Relaxed surfaces of Sr3CdMg2Zn3Sb6 (P2/m)

Miller indices refer to the conventional cell with roughly a = 7.8 Å, b = 13.8 Å, c = 8.0 Å, beta = 90.2°. A slab's termination, or an adsorbate's site, needn't be the most stable one. Unless it was free, the lattice is the bulk crystal's, which may come from another functional.

A (102) slab (6 Cd, 12 Mg, 36 Sb, 18 Sr and 18 Zn atoms), relaxed in r2SCAN:
90
Lattice="13.8398 0 0 0 17.6045 0 0 0 24.6407" pbc="T T F"
Mg 4.543 14.473 8.319
Mg 9.297 14.473 8.319
Sb 0 4.283 8.353
Zn 2.284 5.657 8.401
Zn 6.92 5.658 8.409
Zn 11.556 5.657 8.401
Sb 2.316 12.916 8.377
Sb 11.524 12.916 8.377
Cd 0 14.418 8.447
Sb 4.615 4.299 8.47
Sb 9.225 4.299 8.47
Sb 6.92 13.109 8.548
Sr 0 10.596 8.654
Sr 4.636 10.64 8.75
Sr 9.204 10.64 8.75
Sr 6.92 1.917 8.876
Sr 2.311 1.963 8.893
Sr 11.529 1.963 8.893
Sb 2.325 8.223 8.852
Sb 6.92 8.229 8.891
Sb 11.515 8.223 8.852
Sb 4.609 17.127 8.934
Sb 9.23 17.127 8.934
Sb 0 17.154 8.925
Mg 4.608 6.919 9.867
Mg 9.232 6.919 9.867
Zn 6.92 15.811 9.852
Cd 0 7.037 10.017
Zn 2.3 16.166 9.987
Zn 11.539 16.166 9.987
Zn 2.342 12.576 11.061
Zn 11.498 12.576 11.061
Cd 0 3.83 11.241
Zn 6.92 12.557 11.201
Mg 4.627 3.891 11.353
Mg 9.212 3.891 11.353
Sb 0 11.289 11.867
Sb 4.608 11.223 11.963
Sb 9.232 11.223 11.963
Sb 2.335 2.482 12.211
Sb 6.92 2.471 12.171
Sb 11.505 2.482 12.211
Sr 0 0 12.32
Sr 4.66 0 12.32
Sr 9.18 0 12.32
Sr 2.28 8.802 12.32
Sr 6.92 8.802 12.32
Sr 11.56 8.802 12.32
Sb 2.335 15.123 12.429
Sb 11.505 15.123 12.429
Sb 6.92 15.134 12.469
Sb 4.608 6.381 12.678
Sb 9.232 6.381 12.678
Sb 0 6.316 12.774
Mg 4.627 13.714 13.287
Mg 9.212 13.714 13.287
Zn 6.92 5.047 13.44
Cd 0 13.774 13.4
Zn 2.342 5.029 13.58
Zn 11.498 5.029 13.58
Cd 0 10.567 14.623
Zn 2.3 1.438 14.654
Zn 11.539 1.438 14.654
Zn 6.92 1.793 14.789
Mg 4.608 10.686 14.774
Mg 9.232 10.686 14.774
Sb 0 0.451 15.716
Sb 4.609 0.477 15.707
Sb 9.23 0.477 15.707
Sr 2.311 15.641 15.748
Sr 11.529 15.641 15.748
Sb 2.325 9.382 15.788
Sb 6.92 9.375 15.75
Sb 11.515 9.382 15.788
Sr 6.92 15.688 15.765
Sr 4.636 6.965 15.891
Sr 9.204 6.965 15.891
Sr 0 7.008 15.986
Sb 6.92 4.495 16.093
Cd 0 3.187 16.193
Zn 2.284 11.948 16.24
Zn 6.92 11.946 16.232
Zn 11.556 11.948 16.24
Sb 4.615 13.305 16.171
Sb 9.225 13.305 16.171
Mg 4.543 3.132 16.322
Mg 9.297 3.132 16.322
Sb 2.316 4.689 16.264
Sb 11.524 4.689 16.264
Sb 0 13.321 16.288

A (100) slab (4 Cd, 8 Mg, 24 Sb, 12 Sr and 12 Zn atoms), relaxed in r2SCAN:
60
Lattice="8.0149 0 0 0 13.8398 0 0 0 29.1049" pbc="T T F"
Mg 2.673 4.624 7.83
Mg 2.673 9.216 7.83
Cd 2.667 0 8.057
Zn 6.696 2.32 8.198
Zn 6.704 6.92 8.196
Zn 6.696 11.52 8.198
Sb 5.434 0 8.423
Sb 5.394 4.619 8.434
Sb 5.394 9.221 8.434
Sb 1.279 2.35 8.5
Sb 1.297 6.92 8.484
Sb 1.279 11.49 8.5
Sr 4.029 2.3 10.647
Sr 4.027 6.92 10.632
Sr 4.029 11.54 10.647
Sr 7.999 0 10.665
Sr 0.01 4.63 10.661
Sr 0.01 9.209 10.661
Sb 2.595 0 12.663
Sb 6.768 2.341 12.749
Sb 2.652 4.617 12.666
Sb 2.652 9.223 12.666
Sb 6.768 11.499 12.749
Sb 6.759 6.92 12.759
Cd 5.338 0 13.494
Zn 1.356 2.318 13.527
Zn 1.36 6.92 13.524
Zn 1.356 11.522 13.527
Mg 5.364 4.623 13.604
Mg 5.364 9.217 13.604
Mg 2.59 4.623 15.501
Mg 2.59 9.217 15.501
Cd 2.617 0 15.61
Zn 6.598 2.318 15.578
Zn 6.594 6.92 15.581
Zn 6.598 11.522 15.578
Sb 1.195 6.92 16.346
Sb 5.359 0 16.442
Sb 1.186 2.341 16.356
Sb 5.302 4.617 16.439
Sb 5.302 9.223 16.439
Sb 1.186 11.499 16.356
Sr 7.97 0 18.44
Sr 7.945 4.63 18.444
Sr 7.945 9.209 18.444
Sr 3.925 2.3 18.458
Sr 3.928 6.92 18.472
Sr 3.925 11.54 18.458
Sb 6.675 2.35 20.605
Sb 6.657 6.92 20.621
Sb 6.675 11.49 20.605
Sb 2.52 0 20.682
Sb 2.56 4.619 20.671
Sb 2.56 9.221 20.671
Zn 1.258 2.32 20.906
Zn 1.251 6.92 20.909
Zn 1.258 11.52 20.906
Cd 5.287 0 21.048
Mg 5.281 4.624 21.275
Mg 5.281 9.216 21.275

A (23-1) slab (8 Cd, 16 Mg, 48 Sb, 24 Sr and 24 Zn atoms), relaxed in r2SCAN:
120
Lattice="17.7748 0 0 3.8273 17.4079 0 0 0 24.894" pbc="T T F"
Sb 3.932 2.623 7.619
Sb 7.45 5.418 7.625
Sb 14.637 11.246 7.602
Sb 4.079 16.968 7.566
Sb 11.068 8.442 7.653
Sb 18.297 14.191 7.659
Mg 8.38 7.972 8.132
Sr 14.325 8.02 8.133
Mg 15.596 13.786 8.101
Sr 7.144 2.175 8.212
Sr 10.724 5.138 8.21
Sr 3.766 13.739 8.154
Sr 7.362 16.737 8.246
Cd 1.289 2.036 8.251
Sr 17.898 10.93 8.253
Sb 14.103 4.729 8.428
Zn 5.034 4.855 8.415
Zn 12.212 10.67 8.378
Zn 19.445 16.425 8.369
Sb 10.785 16.214 8.49
Sb 3.542 10.402 8.613
Mg 2.613 7.83 8.729
Sb 7.055 13.37 8.725
Mg 9.836 13.651 8.712
Sb 10.382 1.779 8.766
Sb 17.607 7.572 8.777
Cd 13.141 2.219 8.938
Zn 16.566 5.126 9.113
Zn 6.046 10.944 9.074
Zn 13.273 16.746 9.096
Sb 14.569 0.387 10.518
Sb 17.974 3.365 10.534
Sb 3.934 6.22 10.535
Sb 7.373 9.156 10.517
Sb 11.143 12.051 10.527
Sb 14.585 14.914 10.508
Mg 18.854 6.051 10.903
Zn 4.688 8.843 10.923
Mg 8.296 11.833 10.865
Zn 11.904 14.662 10.91
Cd 11.717 0.167 10.996
Sr 3.64 2.851 10.997
Sr 7.239 5.767 10.993
Sr 10.817 8.683 10.996
Sr 14.43 11.532 10.97
Sr 18.037 14.476 10.994
Sr 3.886 17.323 10.981
Mg 13.348 5.559 11.087
Cd 9.903 17.194 11.056
Zn 9.674 2.782 11.228
Zn 15.458 2.837 11.163
Mg 2.746 11.35 11.205
Zn 6.337 14.345 11.221
Zn 16.884 8.541 11.265
Sb 14.191 8.238 11.516
Sb 3.65 14.007 11.492
Sb 6.996 2.456 11.562
Sb 10.493 5.394 11.56
Sb 17.69 11.166 11.601
Sb 7.087 16.958 11.592
Sb 14.486 4.107 13.293
Sb 3.908 9.879 13.334
Sb 7.406 12.817 13.332
Sb 11.142 15.723 13.302
Sb 10.752 1.266 13.402
Sb 17.985 7.035 13.378
Zn 15.292 6.732 13.629
Zn 8.064 0.928 13.673
Mg 11.655 3.922 13.689
Zn 16.719 12.436 13.731
Zn 4.727 12.491 13.666
Mg 18.828 9.713 13.807
Cd 8.326 15.487 13.838
Sr 14.14 0.797 13.9
Sr 17.746 3.741 13.924
Sr 3.584 6.59 13.898
Sr 7.162 9.506 13.9
Sr 10.761 12.422 13.897
Cd 20.459 15.106 13.898
Sr 14.343 15.357 13.913
Zn 2.498 0.611 13.984
Mg 6.105 3.44 14.029
Zn 9.713 6.43 13.971
Mg 13.322 9.222 13.991
Sb 17.591 0.359 14.386
Sb 3.258 3.222 14.367
Sb 7.028 6.117 14.377
Sb 10.468 9.053 14.359
Sb 14.202 11.908 14.36
Sb 17.607 14.886 14.376
Zn 8.356 4.329 15.82
Zn 15.61 10.147 15.781
Zn 4.956 15.935 15.798
Cd 19.035 13.054 15.956
Sb 14.569 7.701 16.116
Sb 4.019 13.494 16.128
Mg 4.566 1.622 16.182
Sb 7.346 1.903 16.169
Mg 11.789 7.443 16.165
Sb 10.859 4.871 16.281
Sb 7.444 16.467 16.404
Zn 2.189 4.603 16.516
Zn 9.367 10.418 16.479
Sb 18.073 10.544 16.466
Zn 16.558 16.256 16.525
Sr 14.278 4.343 16.641
Cd 13.112 13.237 16.643
Sr 10.867 15.944 16.648
Sr 10.635 1.534 16.74
Sr 3.677 10.135 16.684
Sr 7.258 13.098 16.682
Mg 16.58 1.487 16.793
Mg 6.021 7.301 16.762
Sr 17.851 7.253 16.761
Sb 13.879 1.082 17.235
Sb 3.334 6.831 17.241
Sb 17.539 4.027 17.292
Sb 6.951 9.855 17.269
Sb 10.469 12.65 17.275
Sb 14.149 15.713 17.328
